Relaxed structures from a DFT study of these cases:
- Al in place of one Ir atom 0.3 Å below the Al/Ir-terminated IrAl(110) surface
- Al in place of one Ir atom 2.3 Å below the Al/Ir-terminated IrAl(110) surface
- Al in place of one Ir atom 4.4 Å below the Al/Ir-terminated IrAl(110) surface

They can include metastable forms, forms that only their symmetry keeps from distorting, and reference structures, such as a clean host or a free molecule. Many lattices were held, and may come from another functional. Learned potentials proposed many of the starting structures, and made any amorphous part.

A slab (25 Al and 23 Ir atoms), relaxed in rev-vdW-DF2 with the first 16 atoms held:
48
Lattice="7.3646 0 0 -2.4549 6.9434 0 0 0 24.1" pbc="T T F"
Al 3.682 0 5.5
Ir 6.137 0.868 5.5
Al 1.227 1.736 5.5
Ir 3.682 2.604 5.5
Al -1.227 3.472 5.5
Ir 1.227 4.34 5.5
Al 3.682 5.207 5.5
Ir -1.227 6.075 5.5
Al 0 0 7.626
Ir 2.455 0.868 7.626
Al 4.91 1.736 7.626
Ir 0 2.604 7.626
Al 2.455 3.472 7.626
Ir 4.91 4.34 7.626
Al 0 5.207 7.626
Ir 2.455 6.075 7.626
Al 3.676 0.004 9.736
Al 1.234 1.731 9.736
Al -1.22 3.466 9.726
Al 3.674 5.213 9.726
Ir 6.137 0.868 9.761
Ir 3.686 2.609 9.759
Ir 1.227 4.339 9.761
Ir -1.231 6.07 9.759
Ir 4.909 4.339 11.835
Al 0.011 0.003 11.908
Ir 2.454 0.867 11.873
Al 4.897 1.731 11.908
Ir 0.01 2.596 11.86
Al 2.455 3.458 11.908
Al -0.001 5.219 11.907
Ir 2.445 6.082 11.86
Al 6.117 3.483 13.923
Al 3.7 5.193 13.923
Ir 6.136 0.867 13.989
Ir 3.696 2.623 14.011
Ir 1.226 4.338 13.989
Ir -1.243 6.053 14.011
Al 1.184 1.764 14.081
Al 1.268 6.912 14.081
Ir 2.453 0.866 16.02
Ir -0.378 2.867 16.073
Ir 2.83 5.807 16.073
Al 0.034 0.279 16.324
Al 4.872 1.452 16.323
Al 2.199 3.342 16.324
Al 4.908 4.337 16.331
Al 0.252 5.333 16.323

A slab (25 Al and 23 Ir atoms), relaxed in rev-vdW-DF2 with the first 16 atoms held:
48
Lattice="7.3646 0 0 -2.4549 6.9434 0 0 0 24.1" pbc="T T F"
Al 3.682 0 5.5
Ir 6.137 0.868 5.5
Al 1.227 1.736 5.5
Ir 3.682 2.604 5.5
Al -1.227 3.472 5.5
Ir 1.227 4.34 5.5
Al 3.682 5.207 5.5
Ir -1.227 6.075 5.5
Al 0 0 7.626
Ir 2.455 0.868 7.626
Al 4.91 1.736 7.626
Ir 0 2.604 7.626
Al 2.455 3.472 7.626
Ir 4.91 4.34 7.626
Al 0 5.207 7.626
Ir 2.455 6.075 7.626
Al 1.229 1.73 9.736
Al -1.227 3.479 9.736
Al 3.69 5.21 9.736
Ir -1.227 6.076 9.746
Al 1.222 6.942 9.736
Ir 6.133 0.873 9.759
Ir 3.683 2.605 9.763
Ir 1.234 4.338 9.759
Al 7.36 0.006 11.887
Ir 2.465 0.882 11.888
Al 4.884 1.756 11.898
Ir 0.002 2.606 11.855
Al 2.482 3.454 11.898
Ir 4.901 4.328 11.889
Al 0.007 5.205 11.887
Ir 2.457 6.077 11.855
Ir 6.062 0.922 13.94
Ir 1.304 4.286 13.94
Al 1.157 1.704 14.023
Al -1.155 3.504 14.023
Al 3.689 5.286 14.023
Ir -1.227 6.076 13.955
Al 1.221 6.866 14.023
Al 3.683 2.604 14.323
Ir 2.514 0.95 15.997
Ir 0 2.604 16.046
Ir 4.849 4.254 15.997
Ir 2.455 6.076 16.046
Al 0 0 16.225
Al 0 5.207 16.225
Al 5.004 1.669 16.561
Al 2.361 3.538 16.561

A slab (25 Al and 23 Ir atoms), relaxed in rev-vdW-DF2 with the first 16 atoms held:
48
Lattice="7.3646 0 0 -2.4549 6.9434 0 0 0 24.1" pbc="T T F"
Al 3.682 0 5.5
Ir 6.137 0.868 5.5
Al 1.227 1.736 5.5
Ir 3.682 2.604 5.5
Al -1.227 3.472 5.5
Ir 1.227 4.34 5.5
Al 3.682 5.207 5.5
Ir -1.227 6.075 5.5
Al 0 0 7.626
Ir 2.455 0.868 7.626
Al 4.91 1.736 7.626
Ir 0 2.604 7.626
Al 2.455 3.472 7.626
Ir 4.91 4.34 7.626
Al 0 5.207 7.626
Ir 2.455 6.075 7.626
Al 1.219 1.743 9.709
Al 6.133 3.476 9.741
Al 3.687 5.205 9.741
Al 1.237 6.937 9.709
Ir 6.137 0.869 9.758
Ir 3.666 2.581 9.794
Ir 1.228 4.34 9.758
Ir -1.211 6.099 9.793
Al 4.977 1.776 11.895
Ir 0.082 2.548 11.866
Al 2.47 3.549 11.895
Ir 4.911 4.341 11.873
Al -0.013 5.133 11.894
Ir 2.375 6.134 11.866
Al 4.844 6.907 11.894
Al 2.456 0.869 11.971
Ir 3.653 2.563 13.907
Ir -1.194 6.123 13.905
Ir 6.14 0.872 13.961
Ir 1.23 4.343 13.961
Al 6.129 3.482 14.066
Al 3.695 5.203 14.065
Al 1.187 1.769 14.153
Al 1.271 6.917 14.153
Ir 2.457 0.872 16.088
Ir -0.035 2.633 16.09
Ir 4.912 4.344 16.057
Ir 2.494 6.053 16.09
Al 0.009 0.014 16.335
Al 4.904 1.728 16.336
Al 2.449 3.464 16.336
Al 0.01 5.222 16.334
